Relaxed structures from a DFT study of C2H4 adsorbed on β-Si3N4(0001) with 6.0 F and 6.0 NH per nm²

They can include metastable forms and reference structures, such as a clean host or a free molecule. Learned potentials proposed many of the starting structures, and made any amorphous part.

A slab (C2F9H31N60Si45), relaxed in r2SCAN+rVV10 with the first 60 atoms held:
147
Lattice="13.1581 0 0 -6.5791 11.3953 0 0 0 29" pbc="T T F"
H 10.907 0.976 5
H 6.859 1.361 5
H 1.971 1.461 5
H 4.328 4.775 5
H 0.28 5.159 5
H 8.55 5.26 5
H -2.251 8.573 5
H 6.859 8.957 5
H 1.971 9.058 5
H 4.546 1.866 5.36
H -0.657 2.727 5.36
H 9.268 3.005 5.359
H -2.033 5.664 5.36
H 5.922 6.525 5.36
H 2.689 6.803 5.359
H 4.546 9.463 5.36
H -0.657 10.323 5.36
H -3.89 10.602 5.359
N 8.772 0 6.197
Si 10.487 0.212 6.197
Si 7.731 1.379 6.197
Si 1.52 2.207 6.197
N -0.203 2.392 6.197
N 4.609 2.426 6.197
N 8.752 2.779 6.197
N 2.193 3.798 6.197
Si 3.908 4.011 6.197
Si 1.152 5.177 6.197
Si 8.099 6.006 6.197
N -1.97 6.225 6.197
N 6.376 6.191 6.197
N 2.173 6.577 6.197
N -4.386 7.597 6.197
Si -2.672 7.809 6.197
Si 7.731 8.975 6.197
Si 1.52 9.804 6.197
N -0.203 9.989 6.197
N 4.609 10.023 6.197
N -4.406 10.375 6.197
N 4.386 0 7.649
N 10.985 1.02 7.649
N 1.97 1.372 7.649
N 6.782 1.406 7.649
Si 5.059 1.591 7.649
Si -1.152 2.42 7.649
Si 9.251 3.586 7.649
N -2.193 3.799 7.649
N 4.406 4.818 7.649
N 0.203 5.205 7.649
N 8.549 5.171 7.649
Si -1.52 5.389 7.649
Si 5.427 6.218 7.649
Si 2.672 7.384 7.649
N 4.386 7.597 7.649
N -2.173 8.617 7.649
N 1.97 8.969 7.649
N 6.782 9.003 7.649
Si 5.059 9.188 7.649
Si -1.152 10.017 7.649
Si -3.908 11.183 7.649
N 8.771 -0.001 9.105
Si 10.488 0.202 9.092
Si 7.739 1.385 9.092
Si 1.51 2.21 9.093
N -0.218 2.385 9.104
N 4.621 2.416 9.104
N 8.756 2.793 9.102
N 2.193 3.798 9.104
Si 3.91 4 9.093
Si 1.161 5.184 9.092
Si 8.088 6.01 9.092
N -1.958 6.214 9.103
N 6.36 6.186 9.105
N 2.176 6.593 9.105
N -4.386 7.598 9.104
Si -2.669 7.799 9.092
Si 7.738 8.983 9.092
Si 1.508 9.807 9.094
N -0.22 9.983 9.105
N 4.62 10.012 9.104
N -4.404 10.391 9.103
N 10.949 1.027 10.537
N 1.993 1.397 10.537
N 6.794 1.376 10.537
N 4.371 4.824 10.538
N 0.216 5.17 10.536
N 8.574 5.196 10.534
N -2.207 8.623 10.538
N 1.988 8.995 10.541
N 6.793 8.972 10.538
Si 5.077 1.588 10.57
Si -1.161 2.404 10.57
Si 9.248 3.603 10.566
Si -1.5 5.385 10.567
Si 5.415 6.204 10.571
Si 2.663 7.402 10.573
Si 5.076 9.186 10.572
Si -1.163 10.003 10.573
Si -3.913 11.198 10.569
N 4.386 0 10.669
N -2.189 3.797 10.667
N 4.385 7.597 10.674
N -0.141 2.351 11.946
N 4.608 2.494 11.946
N 8.7 2.746 11.94
N 6.437 6.149 11.945
N -1.969 6.291 11.942
N 2.108 6.541 11.947
N 4.609 10.097 11.946
N -4.463 10.337 11.945
Si 10.461 0.23 11.982
Si 7.731 1.36 11.98
Si 1.546 2.215 11.982
Si 3.885 4.024 11.982
Si 1.148 5.148 11.982
Si 8.124 6.014 11.979
Si -2.695 7.819 11.978
Si 7.729 8.947 11.981
Si 1.536 9.818 11.985
N -0.149 9.961 11.952
N 8.769 0.003 12.138
N 2.193 3.796 12.135
N 8.77 7.593 12.13
H 4.616 1.955 12.803
H -0.609 2.589 12.812
H 9.134 3.034 12.807
H -1.942 5.768 12.808
H 5.971 6.386 12.812
H 2.549 6.826 12.813
H 4.631 9.571 12.812
H -0.611 10.25 12.811
H -3.982 10.596 12.799
F 10.924 1.071 13.256
F 2.045 1.398 13.257
F 6.785 1.372 13.261
F 4.345 4.865 13.257
F 0.189 5.126 13.255
F 8.622 5.195 13.254
F -2.239 8.643 13.262
F 6.771 8.925 13.256
F 2.037 9 13.26
H 4.537 1.008 15.033
H -3.01 10.831 15.029
C -2.044 11.32 15.09
H -0.932 9.551 15.347
C -0.925 10.631 15.271
H 0.036 11.127 15.351

A slab (C2F9H31N60Si45), relaxed in r2SCAN+rVV10 with the first 60 atoms held:
147
Lattice="13.1581 0 0 -6.5791 11.3953 0 0 0 29" pbc="T T F"
H 10.907 0.976 5
H 6.859 1.361 5
H 1.971 1.461 5
H 4.328 4.775 5
H 0.28 5.159 5
H 8.55 5.26 5
H -2.251 8.573 5
H 6.859 8.957 5
H 1.971 9.058 5
H 4.546 1.866 5.36
H -0.657 2.727 5.36
H 9.268 3.005 5.359
H -2.033 5.664 5.36
H 5.922 6.525 5.36
H 2.689 6.803 5.359
H 4.546 9.463 5.36
H -0.657 10.323 5.36
H -3.89 10.602 5.359
N 8.772 0 6.197
Si 10.487 0.212 6.197
Si 7.731 1.379 6.197
Si 1.52 2.207 6.197
N -0.203 2.392 6.197
N 4.609 2.426 6.197
N 8.752 2.779 6.197
N 2.193 3.798 6.197
Si 3.908 4.011 6.197
Si 1.152 5.177 6.197
Si 8.099 6.006 6.197
N -1.97 6.225 6.197
N 6.376 6.191 6.197
N 2.173 6.577 6.197
N -4.386 7.597 6.197
Si -2.672 7.809 6.197
Si 7.731 8.975 6.197
Si 1.52 9.804 6.197
N -0.203 9.989 6.197
N 4.609 10.023 6.197
N -4.406 10.375 6.197
N 4.386 0 7.649
N 10.985 1.02 7.649
N 1.97 1.372 7.649
N 6.782 1.406 7.649
Si 5.059 1.591 7.649
Si -1.152 2.42 7.649
Si 9.251 3.586 7.649
N -2.193 3.799 7.649
N 4.406 4.818 7.649
N 0.203 5.205 7.649
N 8.549 5.171 7.649
Si -1.52 5.389 7.649
Si 5.427 6.218 7.649
Si 2.672 7.384 7.649
N 4.386 7.597 7.649
N -2.173 8.617 7.649
N 1.97 8.969 7.649
N 6.782 9.003 7.649
Si 5.059 9.188 7.649
Si -1.152 10.017 7.649
Si -3.908 11.183 7.649
N 8.772 0.001 9.104
Si 10.489 0.203 9.092
Si 7.739 1.386 9.092
Si 1.508 2.21 9.094
N -0.22 2.387 9.105
N 4.62 2.415 9.104
N 8.755 2.794 9.103
N 2.192 3.798 9.105
Si 3.909 4 9.093
Si 1.159 5.184 9.092
Si 8.089 6.009 9.093
N -1.958 6.214 9.104
N 6.361 6.183 9.104
N 2.178 6.591 9.103
N -4.386 7.597 9.104
Si -2.669 7.798 9.092
Si 7.74 8.982 9.092
Si 1.51 9.808 9.092
N -0.219 9.984 9.105
N 4.622 10.013 9.104
N -4.403 10.392 9.105
N 10.951 1.026 10.537
N 1.988 1.399 10.541
N 6.793 1.375 10.537
N 4.37 4.825 10.537
N 0.215 5.175 10.537
N 8.572 5.195 10.537
N -2.208 8.623 10.538
N 1.995 8.995 10.534
N 6.795 8.968 10.536
Si 5.076 1.589 10.572
Si -1.163 2.406 10.574
Si 9.245 3.601 10.569
Si -1.503 5.386 10.57
Si 5.418 6.202 10.57
Si 2.67 7.402 10.566
Si 5.079 9.184 10.568
Si -1.164 10.002 10.571
Si -3.916 11.2 10.573
N 4.385 0 10.674
N -2.193 3.799 10.669
N 4.39 7.596 10.667
N 4.609 2.5 11.946
N 8.695 2.74 11.945
N 6.438 6.149 11.946
N -1.971 6.293 11.946
N 2.121 6.544 11.94
N -0.142 9.947 11.945
N 4.61 10.09 11.942
N -4.471 10.34 11.947
Si 10.464 0.222 11.979
Si 7.729 1.35 11.981
Si 1.536 2.222 11.985
N -0.149 2.364 11.951
Si 3.882 4.028 11.982
Si 1.152 5.159 11.98
Si 8.125 6.014 11.982
Si -2.694 7.823 11.982
Si 7.727 8.946 11.981
Si 1.545 9.812 11.979
N 2.189 3.801 12.138
N 8.772 7.595 12.135
N 2.191 11.392 12.13
H 4.631 1.975 12.811
H -0.61 2.65 12.812
H 9.172 3.002 12.8
H -1.964 5.755 12.804
H 5.971 6.388 12.812
H 2.554 6.833 12.808
H 4.638 9.567 12.809
H -0.607 10.185 12.812
H -4.03 10.624 12.813
F 10.92 1.046 13.262
F 6.771 1.328 13.255
F 2.037 1.403 13.26
F 4.345 4.869 13.256
F 0.206 5.172 13.26
F 8.625 5.196 13.257
F -2.234 8.664 13.257
F 6.767 8.924 13.255
F 2.043 8.994 13.254
H 10.228 3.163 15.039
C -1.974 3.67 15.106
H -1.99 4.753 15.064
H -0.83 1.916 15.332
C -0.842 2.998 15.273
H 0.11 3.509 15.358

A slab (C2F9H31N60Si45), relaxed in r2SCAN+rVV10 with the first 60 atoms held:
147
Lattice="13.1581 0 0 -6.5791 11.3953 0 0 0 29" pbc="T T F"
H 10.907 0.976 5
H 6.859 1.361 5
H 1.971 1.461 5
H 4.328 4.775 5
H 0.28 5.159 5
H 8.55 5.26 5
H -2.251 8.573 5
H 6.859 8.957 5
H 1.971 9.058 5
H 4.546 1.866 5.36
H -0.657 2.727 5.36
H 9.268 3.005 5.359
H -2.033 5.664 5.36
H 5.922 6.525 5.36
H 2.689 6.803 5.359
H 4.546 9.463 5.36
H -0.657 10.323 5.36
H -3.89 10.602 5.359
N 8.772 0 6.197
Si 10.487 0.212 6.197
Si 7.731 1.379 6.197
Si 1.52 2.207 6.197
N -0.203 2.392 6.197
N 4.609 2.426 6.197
N 8.752 2.779 6.197
N 2.193 3.798 6.197
Si 3.908 4.011 6.197
Si 1.152 5.177 6.197
Si 8.099 6.006 6.197
N -1.97 6.225 6.197
N 6.376 6.191 6.197
N 2.173 6.577 6.197
N -4.386 7.597 6.197
Si -2.672 7.809 6.197
Si 7.731 8.975 6.197
Si 1.52 9.804 6.197
N -0.203 9.989 6.197
N 4.609 10.023 6.197
N -4.406 10.375 6.197
N 4.386 0 7.649
N 10.985 1.02 7.649
N 1.97 1.372 7.649
N 6.782 1.406 7.649
Si 5.059 1.591 7.649
Si -1.152 2.42 7.649
Si 9.251 3.586 7.649
N -2.193 3.799 7.649
N 4.406 4.818 7.649
N 0.203 5.205 7.649
N 8.549 5.171 7.649
Si -1.52 5.389 7.649
Si 5.427 6.218 7.649
Si 2.672 7.384 7.649
N 4.386 7.597 7.649
N -2.173 8.617 7.649
N 1.97 8.969 7.649
N 6.782 9.003 7.649
Si 5.059 9.188 7.649
Si -1.152 10.017 7.649
Si -3.908 11.183 7.649
N 8.773 0 9.105
Si 10.49 0.201 9.094
Si 7.739 1.385 9.092
Si 1.509 2.212 9.092
N -0.219 2.387 9.105
N 4.622 2.417 9.104
N 8.756 2.794 9.104
N 2.193 3.799 9.104
Si 3.91 4.001 9.093
Si 1.16 5.184 9.092
Si 8.088 6.009 9.093
N -1.958 6.213 9.105
N 6.361 6.185 9.103
N 2.176 6.593 9.104
N -4.386 7.597 9.104
Si -2.67 7.798 9.092
Si 7.738 8.982 9.092
Si 1.51 9.808 9.092
N -0.218 9.985 9.103
N 4.622 10.012 9.105
N -4.404 10.391 9.103
N 10.953 1.022 10.542
N 1.994 1.4 10.536
N 6.794 1.372 10.537
N 4.373 4.826 10.537
N 0.215 5.172 10.538
N 8.57 5.195 10.538
N -2.208 8.626 10.534
N 1.99 8.994 10.537
N 6.794 8.972 10.538
Si 5.078 1.59 10.57
Si -1.163 2.403 10.573
Si 9.244 3.601 10.572
Si -1.502 5.386 10.571
Si 5.417 6.206 10.569
Si 2.665 7.401 10.57
Si 5.076 9.185 10.574
Si -1.166 10.006 10.566
Si -3.914 11.202 10.567
N 4.385 0.003 10.667
N -2.193 3.797 10.674
N 4.386 7.596 10.669
N -0.14 2.353 11.947
N 4.613 2.5 11.945
N 8.689 2.741 11.946
N 6.437 6.161 11.945
N -1.965 6.298 11.945
N 2.115 6.542 11.946
N -0.149 9.959 11.94
N -4.464 10.343 11.942
Si 10.466 0.219 11.986
Si 7.728 1.348 11.982
Si 1.547 2.219 11.982
Si 3.888 4.029 11.982
Si 1.151 5.151 11.982
Si 8.124 6.019 11.981
Si -2.691 7.827 11.98
Si 7.734 8.951 11.979
Si 1.536 9.814 11.98
N 4.606 10.084 11.952
N 2.195 3.799 12.135
N -4.383 7.597 12.13
N 2.192 11.391 12.138
H 4.641 1.976 12.811
H -0.607 2.592 12.814
H 9.133 3.023 12.811
H -1.938 5.776 12.812
H 5.972 6.451 12.798
H 2.579 6.818 12.803
H 4.587 9.538 12.811
H -0.616 10.19 12.808
H -4.025 10.629 12.809
F 10.925 1.062 13.26
F 6.769 1.328 13.256
F 2.046 1.399 13.255
F 4.347 4.867 13.258
F 0.193 5.129 13.257
F 8.622 5.2 13.256
F -2.232 8.668 13.254
F 6.792 8.935 13.262
F 1.999 8.988 13.26
H 3.47 7.099 15.033
H 5.316 7.09 15.022
C 4.397 7.661 15.088
C 4.405 8.974 15.275
H 3.484 9.538 15.361
H 5.334 9.528 15.351

A slab (C2F9H31N60Si45), relaxed in r2SCAN+rVV10 with the first 60 atoms held:
147
Lattice="13.1581 0 0 -6.5791 11.3953 0 0 0 29" pbc="T T F"
H 10.907 0.976 5
H 6.859 1.361 5
H 1.971 1.461 5
H 4.328 4.775 5
H 0.28 5.159 5
H 8.55 5.26 5
H -2.251 8.573 5
H 6.859 8.957 5
H 1.971 9.058 5
H 4.546 1.866 5.36
H -0.657 2.727 5.36
H 9.268 3.005 5.359
H -2.033 5.664 5.36
H 5.922 6.525 5.36
H 2.689 6.803 5.359
H 4.546 9.463 5.36
H -0.657 10.323 5.36
H -3.89 10.602 5.359
N 8.772 0 6.197
Si 10.487 0.212 6.197
Si 7.731 1.379 6.197
Si 1.52 2.207 6.197
N -0.203 2.392 6.197
N 4.609 2.426 6.197
N 8.752 2.779 6.197
N 2.193 3.798 6.197
Si 3.908 4.011 6.197
Si 1.152 5.177 6.197
Si 8.099 6.006 6.197
N -1.97 6.225 6.197
N 6.376 6.191 6.197
N 2.173 6.577 6.197
N -4.386 7.597 6.197
Si -2.672 7.809 6.197
Si 7.731 8.975 6.197
Si 1.52 9.804 6.197
N -0.203 9.989 6.197
N 4.609 10.023 6.197
N -4.406 10.375 6.197
N 4.386 0 7.649
N 10.985 1.02 7.649
N 1.97 1.372 7.649
N 6.782 1.406 7.649
Si 5.059 1.591 7.649
Si -1.152 2.42 7.649
Si 9.251 3.586 7.649
N -2.193 3.799 7.649
N 4.406 4.818 7.649
N 0.203 5.205 7.649
N 8.549 5.171 7.649
Si -1.52 5.389 7.649
Si 5.427 6.218 7.649
Si 2.672 7.384 7.649
N 4.386 7.597 7.649
N -2.173 8.617 7.649
N 1.97 8.969 7.649
N 6.782 9.003 7.649
Si 5.059 9.188 7.649
Si -1.152 10.017 7.649
Si -3.908 11.183 7.649
N 8.772 0 9.104
Si 10.488 0.202 9.092
Si 7.738 1.385 9.093
Si 1.51 2.211 9.092
N -0.218 2.387 9.104
N 4.621 2.416 9.104
N 8.755 2.794 9.104
N 2.193 3.799 9.103
Si 3.909 4 9.093
Si 1.16 5.184 9.092
Si 8.089 6.01 9.092
N -1.959 6.214 9.104
N 6.361 6.185 9.104
N 2.176 6.593 9.104
N -4.386 7.597 9.104
Si -2.67 7.8 9.092
Si 7.739 8.983 9.092
Si 1.51 9.808 9.092
N -0.219 9.984 9.104
N 4.621 10.013 9.104
N -4.403 10.392 9.106
N 10.95 1.028 10.536
N 1.995 1.399 10.537
N 6.792 1.372 10.536
N 4.371 4.827 10.536
N 0.213 5.17 10.535
N 8.575 5.198 10.536
N -2.209 8.626 10.536
N 1.995 8.996 10.536
N 6.793 8.966 10.535
Si 5.075 1.589 10.571
Si -1.162 2.406 10.57
Si 9.244 3.602 10.57
Si -1.504 5.386 10.569
Si 5.417 6.204 10.57
Si 2.665 7.401 10.571
Si 5.077 9.185 10.57
Si -1.163 10.004 10.571
Si -3.916 11.199 10.576
N 4.385 0 10.674
N -2.193 3.797 10.671
N 4.386 7.597 10.674
N -0.141 2.355 11.945
N 4.61 2.501 11.946
N 8.687 2.744 11.945
N 6.44 6.149 11.945
N -1.971 6.295 11.942
N 2.106 6.545 11.945
N -0.14 9.951 11.945
N 4.611 10.097 11.945
N -4.477 10.344 11.95
Si 10.464 0.231 11.981
Si 7.726 1.351 11.981
Si 1.546 2.221 11.979
Si 3.885 4.03 11.981
Si 1.147 5.151 11.98
Si 8.127 6.017 11.981
Si -2.691 7.826 11.981
Si 7.726 8.949 11.98
Si 1.546 9.816 11.981
N 8.772 0.001 12.134
N 2.192 3.802 12.131
N -4.385 7.599 12.138
H 4.627 1.973 12.81
H -0.607 2.604 12.809
H 9.124 3.03 12.812
H -1.938 5.775 12.81
H 5.974 6.395 12.81
H 2.546 6.829 12.812
H 4.621 9.567 12.808
H -0.609 10.186 12.811
H -4.064 10.624 12.834
F 6.751 8.907 13.244
F 10.925 1.071 13.255
F 6.768 1.329 13.256
F 2.045 1.409 13.256
F 4.344 4.873 13.254
F 0.187 5.127 13.254
F 8.626 5.199 13.256
F -2.211 8.654 13.254
F 2.047 8.997 13.254
H -5.799 10.764 15.036
H -4.519 8.658 15.088
C -4.122 9.577 15.505
C -4.812 10.709 15.48
H 2.168 0.232 15.893
H -3.13 9.523 15.937
